Relaxed structures: In0.25Ga0.75N/Al0.9375Ga0.0625N on GaN(0001)

Each layer is strained to the substrate's lattice, and an alloy is one quasirandom cell.

A superlattice of the two layers (Al23Ga19In6N48), relaxed in r2SCAN:
96
Lattice="6.364 0 0 -3.182 5.5114 0 0 0 30.9692" pbc="T T T"
N 1.7 0.882 0.619
N 4.683 0.881 0.632
N 0.009 3.793 0.644
N 3.189 3.673 0.685
Ga -1.585 4.617 1.319
Ga 1.601 4.613 1.332
In 0.014 1.84 1.366
Ga 3.187 1.834 1.359
N -1.66 4.663 3.271
N 1.68 4.654 3.295
N 3.183 1.834 3.37
N 0.02 1.758 3.464
Ga 4.788 0.921 4.027
Ga 3.204 3.698 3.963
Ga 1.593 0.902 4.059
In -0.003 3.716 4.122
N 3.292 3.737 5.913
N 1.511 0.856 6.048
N 4.869 0.964 5.967
N -0.079 3.626 6.245
Ga -0.002 1.806 6.782
In 3.191 1.853 6.78
Ga -1.615 4.595 6.789
In 1.646 4.602 6.846
N -0.014 1.819 8.809
N -1.624 4.586 8.788
N 3.175 1.846 8.917
N 1.597 4.587 8.97
Ga 1.584 0.901 9.472
Ga 4.759 0.922 9.522
Ga -0.03 3.673 9.466
Ga 3.19 3.67 9.551
N 1.674 0.863 11.417
N -0.022 3.774 11.435
N 4.67 0.878 11.453
N 3.178 3.662 11.512
Ga -1.607 4.603 12.128
Ga 1.582 4.601 12.109
In -0.001 1.827 12.181
Ga 3.166 1.822 12.153
N 1.673 4.649 14.072
N -1.695 4.652 14.084
N 3.168 1.829 14.156
N -0.008 1.733 14.287
Ga 4.75 0.899 14.845
Ga 3.169 3.681 14.794
Ga 1.593 0.9 14.857
In -0.009 3.714 14.871
N 1.594 0.9 16.835
N 4.757 0.899 16.828
N 3.175 3.67 16.798
N -0.006 3.671 16.994
Al -0.007 1.811 17.416
Al 3.176 1.831 17.396
Al -1.612 4.588 17.438
Al 1.6 4.589 17.437
N -0.004 1.816 19.304
N 3.179 1.835 19.293
N -1.609 4.591 19.32
N 1.602 4.591 19.319
Al 1.587 0.915 19.88
Al 4.771 0.915 19.881
Al -0.003 3.664 19.854
Al 3.179 3.666 19.894
N -0.001 3.668 21.748
N 1.591 0.919 21.763
N 4.772 0.919 21.764
N 3.181 3.668 21.777
Al 0 1.837 22.336
Al 3.181 1.829 22.338
Al -1.585 4.591 22.327
Al 1.584 4.591 22.327
N 0.002 1.838 24.231
N 3.184 1.794 24.22
N -1.551 4.615 24.213
N 1.554 4.614 24.213
Al 1.591 0.919 24.808
Al 4.777 0.919 24.807
Al 0.002 3.674 24.808
Ga 3.184 3.677 24.803
N 1.593 0.922 26.701
N 4.78 0.922 26.7
N 0.005 3.677 26.701
N 3.186 3.679 26.744
Al 0.004 1.842 27.284
Al 3.187 1.839 27.272
Al -1.585 4.597 27.279
Al 1.594 4.598 27.279
N 0.006 1.845 29.184
N 3.19 1.849 29.151
N -1.589 4.596 29.162
N 1.602 4.598 29.162
Al 1.617 0.92 29.721
Al 4.761 0.919 29.729
Al 0.007 3.7 29.736
Al 3.188 3.676 29.743

A superlattice of the two layers (Al23Ga18In7N48), relaxed in r2SCAN:
96
Lattice="6.364 0 0 -3.182 5.5114 0 0 0 30.9692" pbc="T T T"
N 0.018 1.748 0.609
N 1.676 4.644 0.633
N -1.659 4.655 0.607
N 3.18 1.836 0.691
Ga 1.573 0.91 1.335
Ga 4.804 0.928 1.299
Ga 3.204 3.699 1.292
In -0.005 3.672 1.403
N 4.89 0.988 3.236
N 3.298 3.745 3.224
N 1.505 0.874 3.323
N -0.073 3.634 3.524
Ga 0.005 1.822 4.079
In 3.198 1.853 4.052
Ga -1.607 4.609 4.066
In 1.648 4.624 4.116
N -0.005 1.83 6.09
N -1.613 4.6 6.059
N 3.187 1.857 6.189
N 1.609 4.601 6.238
Ga 1.597 0.913 6.74
Ga -0.019 3.689 6.731
Ga 4.766 0.931 6.798
Ga 3.2 3.683 6.822
N 1.687 0.874 8.677
N 4.681 0.888 8.726
N -0.009 3.79 8.688
N 3.189 3.674 8.784
In 0.015 1.846 9.428
Ga 3.174 1.829 9.419
Ga -1.588 4.617 9.385
Ga 1.587 4.61 9.377
N 1.668 4.647 11.343
N -1.665 4.661 11.329
N 3.173 1.83 11.423
N 0.015 1.753 11.521
Ga 3.196 3.696 12.01
Ga 1.587 0.897 12.115
Ga 4.78 0.914 12.068
In -0.011 3.711 12.174
N 4.863 0.96 14.003
N 3.294 3.729 13.96
N 1.511 0.849 14.093
N -0.083 3.621 14.292
Ga -0.005 1.798 14.817
In 3.189 1.845 14.828
Ga -1.617 4.59 14.841
In 1.645 4.6 14.877
N -0.014 1.807 16.829
N -1.62 4.582 16.844
N 3.174 1.829 16.98
N 1.59 4.583 17.011
Al -0.026 3.648 17.43
Al 1.566 0.9 17.452
Al 4.776 0.915 17.493
Al 3.183 3.666 17.505
N 1.571 0.904 19.34
N -0.022 3.653 19.326
N 4.774 0.918 19.367
N 3.184 3.666 19.379
Al -0.007 1.829 19.93
Al 3.172 1.822 19.91
Al -1.593 4.584 19.922
Al 1.575 4.582 19.898
N -0.003 1.832 21.815
N 3.173 1.786 21.791
N -1.557 4.607 21.797
N 1.545 4.604 21.783
Al 1.586 0.912 22.382
Al 4.767 0.909 22.371
Al -0.004 3.668 22.382
Ga 3.174 3.668 22.376
N 1.588 0.914 24.266
N 4.771 0.913 24.259
N -0.001 3.67 24.266
N 3.179 3.671 24.318
Al -0.003 1.833 24.832
Al 3.182 1.827 24.835
Al -1.587 4.591 24.843
Al 1.584 4.593 24.844
N 0 1.837 26.717
N 3.185 1.833 26.712
N -1.587 4.592 26.725
N 1.589 4.594 26.725
Al 1.597 0.921 27.278
Al 4.77 0.92 27.286
Al 0.002 3.673 27.294
Al 3.183 3.668 27.281
N 1.603 0.926 29.153
N 4.77 0.925 29.165
N 0.006 3.676 29.18
N 3.185 3.667 29.163
Al 0.009 1.826 29.717
Al 3.182 1.837 29.75
Al -1.595 4.606 29.713
Al 1.605 4.601 29.729
